Relaxed surfaces of La3Lu2Al3O12 (Ia-3d)

Miller indices refer to the conventional cell with roughly a = 12.8 Å. A slab's termination, or an adsorbate's site, needn't be the most stable one. Unless it was free, the lattice is the bulk crystal's, which may come from another functional.

A (100) slab (24 Al, 24 La, 16 Lu and 96 O atoms), relaxed in r2SCAN with the first 60 atoms held:
160
Lattice="12.9009 0 0 0 12.9009 0 0 0 28.5409" pbc="T T F"
O 9.22 1.178 12.4
O 3.68 5.272 12.4
O 10.131 7.629 12.4
O 2.77 11.723 12.4
O 5.272 2.533 12.637
O 7.629 3.917 12.637
O 1.178 8.984 12.637
O 11.723 10.368 12.637
Al 1.613 0 13.092
La 4.838 0 13.092
Al 8.063 0 13.092
La 11.288 0 13.092
Lu 3.225 3.225 13.092
Lu 9.676 3.225 13.092
La 1.613 6.45 13.092
Al 4.838 6.45 13.092
La 8.063 6.45 13.092
Al 11.288 6.45 13.092
Lu 3.225 9.676 13.092
Lu 9.676 9.676 13.092
O 11.723 2.533 13.547
O 1.178 3.917 13.547
O 7.629 8.984 13.547
O 5.272 10.368 13.547
O 2.77 1.178 13.784
O 10.131 5.272 13.784
O 3.68 7.629 13.784
O 9.22 11.723 13.784
O 6.906 0.692 14.27
O 5.995 5.759 14.27
O 12.446 7.142 14.27
O 0.455 12.209 14.27
Al 0 3.225 14.705
La 6.45 3.225 14.705
La 0 9.676 14.705
Al 6.45 9.676 14.705
O 8.984 2.77 15.139
O 3.917 3.68 15.139
O 10.368 9.22 15.139
O 2.533 10.131 15.139
O 10.854 0.455 15.625
O 2.047 5.995 15.625
O 8.497 6.906 15.625
O 4.404 12.446 15.625
O 0.692 2.047 15.862
O 12.209 4.404 15.862
O 5.759 8.497 15.862
O 7.142 10.854 15.862
Lu 0 0 16.317
Lu 6.45 0 16.317
La 3.225 1.613 16.317
Al 9.676 1.613 16.317
Al 3.225 4.838 16.317
La 9.676 4.838 16.317
Lu 0 6.45 16.317
Lu 6.45 6.45 16.317
La 3.225 8.063 16.317
Al 9.676 8.063 16.317
Al 3.225 11.288 16.317
La 9.676 11.288 16.317
O 6.45 1.011 7.802
O 0.001 7.461 7.802
La 6.435 3.028 8.214
La 0.016 9.478 8.214
O 4.02 2.96 8.658
O 2.431 9.411 8.658
Al 0.734 2.601 8.823
O 8.723 3.697 8.819
Al 5.716 9.052 8.823
O 10.628 10.147 8.819
O 1.76 1.173 8.909
O 4.69 7.623 8.909
O 0.933 4.264 9.174
O 5.518 10.714 9.174
O 12.122 1.951 9.294
O 10.812 5.94 9.314
O 7.229 8.402 9.294
O 8.539 12.391 9.314
Lu 12.895 6.353 9.56
Lu 6.456 12.804 9.56
Al 3.305 1.752 9.707
Al 3.145 8.202 9.707
La 9.451 1.623 9.917
Al 9.607 4.806 9.874
La 9.9 8.074 9.917
Al 9.745 11.256 9.874
La 3.375 4.798 9.97
Lu 6.508 6.448 10.021
La 3.076 11.249 9.97
Lu 12.844 12.898 10.021
O 4.276 0.384 10.209
O 2.175 6.834 10.209
O 7.004 1.958 10.342
O 5.814 4.442 10.295
O 12.347 8.409 10.342
O 0.636 10.893 10.295
O 8.466 6.045 10.553
O 10.886 12.496 10.553
O 2.577 2.828 10.967
O 10.355 3.637 11.031
O 3.873 9.279 10.967
O 8.996 10.088 11.031
Al 6.456 3.204 11.499
Al 12.896 9.654 11.499
La 12.758 3.393 11.625
La 6.594 9.843 11.625
O 0.509 0.705 11.846
O 12.465 5.747 11.847
O 5.942 7.155 11.846
O 6.886 12.197 11.847
O 5.756 2.048 16.642
O 0.695 8.499 16.642
O 7.128 4.368 16.674
O 12.223 10.819 16.674
O 8.489 0.432 16.925
O 4.382 6.033 16.902
O 10.862 6.882 16.925
O 2.068 12.483 16.902
O 10.286 2.769 17.491
O 2.507 3.788 17.523
O 9.066 9.219 17.491
O 3.943 10.239 17.523
Al 6.427 3.201 17.928
Al 0.024 9.652 17.928
La 12.845 3.138 18.246
La 6.506 9.589 18.246
O 12.384 0.696 18.282
O 6.968 7.146 18.282
O 0.438 5.806 18.37
O 6.012 12.257 18.37
O 3.808 1.204 18.686
O 9.176 5.308 18.704
O 2.642 7.654 18.686
O 10.175 11.758 18.704
O 7.591 2.385 18.947
O 5.197 3.967 18.878
O 11.761 8.835 18.947
O 1.254 10.418 18.878
Al 1.955 6.151 19.064
Al 4.496 12.602 19.064
Lu 3.273 3.221 19.434
Lu 9.541 3.222 19.443
Lu 3.178 9.672 19.434
Lu 9.811 9.673 19.443
La 8.134 0.021 19.456
Al 11.238 0.054 19.504
Al 8.114 6.505 19.504
La 11.218 6.472 19.456
O 1.414 2.244 19.741
O 5.036 8.695 19.741
O 11.434 4.186 19.755
La 5.122 6.312 19.771
O 7.918 10.636 19.755
La 1.328 12.763 19.771
O 10.033 1.222 20.058
O 9.318 7.672 20.058
O 2.839 5.219 20.165
O 3.611 11.669 20.165
O 7.037 5.845 20.667
O 12.315 12.296 20.667

A (110) slab (24 Al, 24 La, 16 Lu and 96 O atoms), relaxed in r2SCAN with the first 88 atoms held:
160
Lattice="11.1725 0 0 -3.7242 10.5336 0 0 0 33.8847" pbc="T T F"
O 2.382 4.773 12.214
O -0.519 5.761 12.214
Lu 1.862 2.633 12.381
Lu 7.448 2.633 12.381
Lu 0 7.9 12.381
Lu 5.586 7.9 12.381
O 1.343 0.494 12.549
O 0.519 10.04 12.549
O 8.493 4.401 13.192
O 4.541 6.132 13.192
O 5.604 3.38 13.339
O 7.43 7.154 13.339
La 10.242 0.658 13.521
O 0.018 3.09 13.507
Al -0.931 4.608 13.521
Al 2.793 5.925 13.521
O 1.844 7.444 13.507
La 2.793 9.875 13.521
O 7.968 1.419 14.15
O 5.067 9.115 14.15
O 2.907 2.452 14.318
O -1.045 8.082 14.318
La 2.793 0 14.662
Al 4.655 2.633 14.662
La 6.517 5.267 14.662
Al -2.793 7.9 14.662
O 5.067 0.925 15.006
O -3.205 9.609 15.006
O -0.544 5.182 15.173
O 2.406 5.352 15.173
O 10.127 1.586 15.817
Al 8.379 1.975 15.802
La 0.931 3.292 15.802
La 0.931 7.242 15.802
Al 4.655 8.559 15.802
O 2.907 8.947 15.817
O 5.043 3.777 15.984
O 7.992 6.757 15.984
O 7.992 3.692 16.131
O 5.043 6.841 16.131
O 1.844 1.203 16.775
O 0.018 9.331 16.775
Lu 0 0 16.942
Lu 5.586 0 16.942
Lu -1.862 5.267 16.942
Lu 3.724 5.267 16.942
O 7.43 1.203 17.11
O 5.604 9.331 17.11
O 2.406 3.692 17.754
O -0.544 6.841 17.754
O -0.544 3.777 17.9
O 2.406 6.757 17.9
O 4.541 1.586 18.068
Al 2.793 1.975 18.083
La 6.517 3.292 18.083
La 6.517 7.242 18.083
Al -0.931 8.559 18.083
O -2.679 8.947 18.068
O 5.043 5.182 18.712
O 7.992 5.352 18.712
O 10.653 0.925 18.879
O 2.382 9.609 18.879
La 8.379 0 19.223
Al -0.931 2.633 19.223
La 0.931 5.267 19.223
Al 2.793 7.9 19.223
O 8.493 2.452 19.567
O 4.541 8.082 19.567
O 2.382 1.419 19.734
O -0.519 9.115 19.734
La 4.655 0.658 20.363
O 5.604 3.09 20.378
Al 4.655 4.608 20.363
Al 8.379 5.925 20.363
O 7.43 7.444 20.378
La -2.793 9.875 20.363
O 0.018 3.38 20.545
O 1.844 7.154 20.545
O 2.907 4.401 20.692
O -1.045 6.132 20.692
O 6.929 0.494 21.336
O 6.106 10.04 21.336
Lu 1.862 2.633 21.504
Lu 7.448 2.633 21.504
Lu 0 7.9 21.504
Lu 5.586 7.9 21.504
O 7.968 4.773 21.671
O 5.067 5.761 21.671
Lu -1.683 4.982 8.01
Lu 5.837 0.046 8.059
O -0.417 6.502 8.228
O 1.528 4.014 8.269
O 6.172 8.656 8.364
O 7.11 1.485 8.544
O 7.948 6.244 8.56
O 10.069 1.772 8.742
O 3.151 9.098 8.808
La 2.3 2.119 8.94
Al 6.579 7.187 9.02
O 4.746 3.085 9.076
La -0.872 8.599 9.085
O 4.279 0.038 9.393
La 5.342 10.438 9.529
O -2.293 10.388 9.619
Al 6.26 2.51 9.692
O -1.405 4.371 9.898
La 1.075 5.356 10.006
O 3.286 6.362 9.995
Al -0.936 2.672 10.206
Al 2.85 8.043 10.214
O 1.046 7.901 10.44
O 0.758 2.89 10.598
O 6.951 3.841 10.636
O 6.155 6.67 10.618
La 4.54 4.678 11.019
Al 4.465 0.656 11.138
O 6.13 1.284 11.132
O 3.44 2.058 11.138
O -1.846 8.277 11.179
Al -2.751 9.874 11.235
La 8.386 5.841 11.282
O 9.272 1.817 11.436
O 3.768 8.863 11.499
O 6.702 9.606 11.51
O 3.686 1.817 22.449
O -1.818 8.863 22.385
O 1.116 9.606 22.374
La 2.799 5.841 22.603
Al 2.836 9.874 22.649
Al 10.051 0.656 22.746
O 9.027 2.058 22.746
O 3.74 8.277 22.706
O 0.543 1.284 22.752
La -1.046 4.678 22.866
O 1.364 3.841 23.248
O 6.344 2.89 23.286
O 0.569 6.67 23.267
O 6.632 7.901 23.444
Al 4.65 2.672 23.679
Al -2.736 8.043 23.671
La 6.662 5.356 23.879
O 8.872 6.362 23.89
O 4.181 4.371 23.987
Al 0.674 2.51 24.192
O 3.293 10.388 24.266
La -0.244 10.438 24.355
O 9.865 0.038 24.492
O -0.841 3.085 24.808
La 4.714 8.599 24.799
La 7.886 2.119 24.945
Al 0.992 7.187 24.865
O 4.482 1.772 25.143
O -2.435 9.098 25.077
O 1.524 1.485 25.341
O 2.362 6.244 25.325
O 0.585 8.656 25.521
O 7.115 4.014 25.616
O 5.17 6.502 25.657
Lu 0.251 0.046 25.826
Lu 3.904 4.982 25.875

A (100) slab (24 Al, 24 La, 16 Lu and 96 O atoms), relaxed in r2SCAN with the first 64 atoms held:
160
Lattice="12.9009 0 0 0 12.9009 0 0 0 28.1067" pbc="T T F"
O 9.22 1.178 11.966
O 3.68 5.272 11.966
O 10.131 7.629 11.966
O 2.77 11.723 11.966
O 5.272 2.533 12.203
O 7.629 3.917 12.203
O 1.178 8.984 12.203
O 11.723 10.368 12.203
Al 1.613 0 12.658
La 4.838 0 12.658
Al 8.063 0 12.658
La 11.288 0 12.658
Lu 3.225 3.225 12.658
Lu 9.676 3.225 12.658
La 1.613 6.45 12.658
Al 4.838 6.45 12.658
La 8.063 6.45 12.658
Al 11.288 6.45 12.658
Lu 3.225 9.676 12.658
Lu 9.676 9.676 12.658
O 11.723 2.533 13.113
O 1.178 3.917 13.113
O 7.629 8.984 13.113
O 5.272 10.368 13.113
O 2.77 1.178 13.35
O 10.131 5.272 13.35
O 3.68 7.629 13.35
O 9.22 11.723 13.35
O 6.906 0.692 13.836
O 5.995 5.759 13.836
O 12.446 7.142 13.836
O 0.455 12.209 13.836
Al 0 3.225 14.27
La 6.45 3.225 14.27
La 0 9.676 14.27
Al 6.45 9.676 14.27
O 8.984 2.77 14.705
O 3.917 3.68 14.705
O 10.368 9.22 14.705
O 2.533 10.131 14.705
O 10.854 0.455 15.191
O 2.047 5.995 15.191
O 8.497 6.906 15.191
O 4.404 12.446 15.191
O 0.692 2.047 15.428
O 12.209 4.404 15.428
O 5.759 8.497 15.428
O 7.142 10.854 15.428
Lu 0 0 15.883
Lu 6.45 0 15.883
La 3.225 1.613 15.883
Al 9.676 1.613 15.883
Al 3.225 4.838 15.883
La 9.676 4.838 15.883
Lu 0 6.45 15.883
Lu 6.45 6.45 15.883
La 3.225 8.063 15.883
Al 9.676 8.063 15.883
Al 3.225 11.288 15.883
La 9.676 11.288 15.883
O 5.759 2.047 16.338
O 7.142 4.404 16.338
O 0.692 8.497 16.338
O 12.209 10.854 16.338
Al 0 3.225 7.774
Al 6.45 9.676 7.774
La 6.45 3.225 7.993
La 0 9.676 7.993
O 4.228 2.682 8.315
O 8.673 3.769 8.315
O 2.223 9.132 8.315
O 10.678 10.219 8.315
O 2.138 0.375 8.791
O 10.763 6.076 8.791
O 4.313 6.825 8.791
O 8.588 12.526 8.791
O 12.174 2.047 8.985
O 0.727 4.404 8.985
O 7.177 8.497 8.985
O 5.724 10.854 8.985
Al 3.345 1.554 9.391
Al 9.556 4.897 9.391
Al 3.105 8.004 9.391
Al 9.796 11.347 9.391
Lu 0.138 0.149 9.534
La 9.664 1.685 9.475
La 3.237 4.765 9.475
Lu 12.763 6.301 9.534
Lu 6.313 6.6 9.534
La 9.688 8.136 9.475
La 3.213 11.216 9.475
Lu 6.588 12.751 9.534
O 7.038 2.011 9.837
O 5.863 4.439 9.837
O 12.314 8.462 9.837
O 0.587 10.89 9.837
O 4.508 0.351 10.032
O 8.393 6.099 10.032
O 1.942 6.802 10.032
O 10.959 12.55 10.032
O 2.593 2.725 10.544
O 10.308 3.725 10.544
O 3.857 9.176 10.544
O 9.044 10.176 10.544
La 0 3.225 11.127
Al 6.45 3.225 11.087
Al 0 9.676 11.087
La 6.45 9.676 11.127
O 0.501 0.734 11.457
O 12.4 5.716 11.457
O 5.949 7.185 11.457
O 6.952 12.167 11.457
O 8.494 0.44 16.479
O 4.407 6.01 16.479
O 10.858 6.891 16.479
O 2.043 12.461 16.479
O 10.311 2.773 17.043
O 2.59 3.677 17.043
O 9.04 9.224 17.043
O 3.861 10.127 17.043
Al 6.45 3.225 17.538
Al 0 9.676 17.538
La 0 3.225 17.731
La 6.45 9.676 17.731
O 12.405 0.73 17.839
O 0.495 5.721 17.839
O 6.946 7.18 17.839
O 5.955 12.171 17.839
O 3.757 1.204 18.295
O 9.144 5.247 18.295
O 2.693 7.654 18.295
O 10.208 11.697 18.295
O 7.641 2.452 18.557
O 5.26 3.999 18.557
O 11.71 8.902 18.557
O 1.191 10.449 18.557
Al 11.233 0.056 19.017
Lu 3.302 3.244 18.995
Lu 9.599 3.206 18.995
Al 1.668 6.395 19.017
Al 8.119 6.506 19.017
Lu 3.149 9.695 18.995
Lu 9.752 9.657 18.995
Al 4.782 12.845 19.017
La 7.936 0.071 19.224
La 4.965 6.379 19.224
La 11.416 6.522 19.224
La 1.485 12.83 19.224
O 1.437 2.306 19.336
O 11.464 4.145 19.336
O 5.014 8.756 19.336
O 7.887 10.595 19.336
O 10.037 1.199 19.621
O 2.864 5.252 19.621
O 9.314 7.649 19.621
O 3.587 11.702 19.621
O 5.911 0.564 20.197
O 6.99 5.887 20.197
O 0.54 7.014 20.197
O 12.361 12.337 20.197

A (211) slab (24 Al, 24 La, 16 Lu and 96 O atoms), relaxed in r2SCAN with the first 62 atoms held:
160
Lattice="11.1725 0 0 0 18.2447 0 0 0 26.2447" pbc="T T F"
O 9.83 9.29 11.174
O 4.244 18.077 11.174
O 1.318 2.792 11.583
O 6.905 6.33 11.583
La 8.379 2.281 11.668
Lu 0 4.561 11.668
Lu 5.586 4.561 11.668
La 2.793 6.842 11.668
La 8.379 11.403 11.668
Lu 0 13.684 11.668
Lu 5.586 13.684 11.668
La 2.793 15.964 11.668
O 4.268 2.792 11.753
O 9.854 6.33 11.753
O 6.929 9.29 12.162
O 1.343 18.077 12.162
Al 4.655 1.14 12.326
Al 10.242 7.982 12.326
La 4.655 10.263 12.326
La 10.242 17.104 12.326
O 6.403 0.811 12.534
O 0.817 8.311 12.534
O 10.653 11.747 12.593
O 5.067 15.62 12.593
O 7.43 13.516 12.871
O 1.844 13.851 12.871
O 2.382 10.892 13.087
O 7.968 16.475 13.087
O 9.854 3.603 13.158
O 6.905 3.75 13.243
O 1.318 5.372 13.243
O 4.268 5.519 13.158
O 4.541 12.558 13.255
O 10.127 14.809 13.255
O 9.292 0.958 13.555
La 2.793 3.421 13.643
La 8.379 5.701 13.643
O 3.706 8.164 13.555
Al 2.793 12.543 13.643
Al 8.379 14.824 13.643
O 3.706 1.125 13.845
O 9.292 7.997 13.845
O 8.493 11.059 14.12
O 2.907 16.308 14.12
Lu 1.862 0 14.302
Lu 7.448 0 14.302
Al 10.242 2.281 14.302
Al 4.655 6.842 14.302
Lu 1.862 9.122 14.302
Lu 7.448 9.122 14.302
Al 10.242 11.403 14.302
Al 4.655 15.964 14.302
O 0.817 1.937 14.483
O 6.403 7.186 14.483
O 5.604 10.248 14.758
O 0.018 17.119 14.758
Al 6.517 3.421 14.96
Al 0.931 5.701 14.96
O 0.018 10.08 15.048
La 6.517 12.543 14.96
La 0.931 14.824 14.96
O 5.604 17.287 15.048
O 9.509 1.842 7.972
O 3.923 7.28 7.972
O 3.192 13.18 8.037
O 8.778 14.187 8.037
O 5.357 10.336 8.177
O 10.943 17.031 8.177
O 0.869 3.54 8.293
O 6.455 5.582 8.293
La 10.249 12.59 8.364
La 4.663 14.777 8.364
O 4.737 1.948 8.731
Al 10.503 2.98 8.7
Al 4.917 6.143 8.7
O 10.324 7.174 8.731
Lu 3.818 9.14 8.903
O 10.928 10.475 8.852
O 5.342 16.892 8.852
Lu 9.404 18.227 8.903
Lu 3.767 0.02 9.118
Lu 9.353 9.102 9.118
O 8.206 11.009 9.075
O 2.619 16.358 9.075
Al 6.489 11.013 9.181
Al 0.902 16.354 9.181
Al 6.324 2.13 9.323
Al 0.738 6.992 9.323
La 2.698 3.361 9.495
La 8.284 5.762 9.495
O 1.957 1.056 9.607
O 7.543 8.067 9.607
Al 2.794 12.646 9.638
Al 8.381 14.721 9.638
O 7.389 0.835 9.752
O 1.803 8.288 9.752
O 1.04 12.739 10.012
O 6.627 14.628 10.012
O 9.796 3.806 10.091
O 4.21 5.316 10.091
O 6.865 3.491 10.24
O 1.279 5.632 10.24
O 3.152 10.952 10.171
O 8.739 16.415 10.171
O 9.347 13.429 10.499
O 3.761 13.938 10.499
O 10.388 0.804 10.687
O 4.802 8.319 10.687
O 6.101 11.678 10.758
O 0.515 15.689 10.758
La 0.933 10.353 10.932
La 6.519 17.014 10.932
Al 0.964 1.137 11.03
Al 6.55 7.985 11.03
O 4.79 3.489 15.339
O 10.376 5.633 15.339
O 2.395 12.824 15.33
O 7.981 14.544 15.33
O 10.615 12.697 15.503
O 5.029 14.67 15.503
O 6.891 1.785 15.634
O 1.305 7.338 15.634
O 9.7 2.678 15.861
O 1.83 4.475 15.891
O 7.416 4.647 15.891
O 4.114 6.444 15.861
O 2.89 9.805 16.171
O 8.476 17.562 16.171
La 4.599 1.101 16.253
La 10.185 8.021 16.253
Al 4.653 10.25 16.278
Al 10.239 17.117 16.278
O 2.361 0.066 16.421
O 7.947 9.057 16.421
O 4.981 11.895 16.721
O 10.568 15.473 16.721
Lu 3.754 4.5 16.898
Lu 9.34 4.623 16.898
Lu 3.58 13.474 16.944
Lu 9.167 13.893 16.944
La 0.959 11.376 16.965
O 8.048 12.007 16.959
O 2.462 15.36 16.959
La 6.545 15.991 16.965
La 0.929 2.181 17.064
La 6.515 6.942 17.064
Al 8.618 10.458 17.201
Al 3.032 16.909 17.201
O 10.681 0.276 17.301
O 5.094 8.847 17.301
La 8.739 1.385 17.493
O 3.197 2.558 17.521
O 8.783 6.564 17.521
La 3.153 7.738 17.493
O 10.175 9.987 17.737
O 4.589 17.38 17.737
O 2.238 12.51 18.179
O 7.825 14.858 18.179
O 10.075 3.104 18.274
O 4.488 6.018 18.274
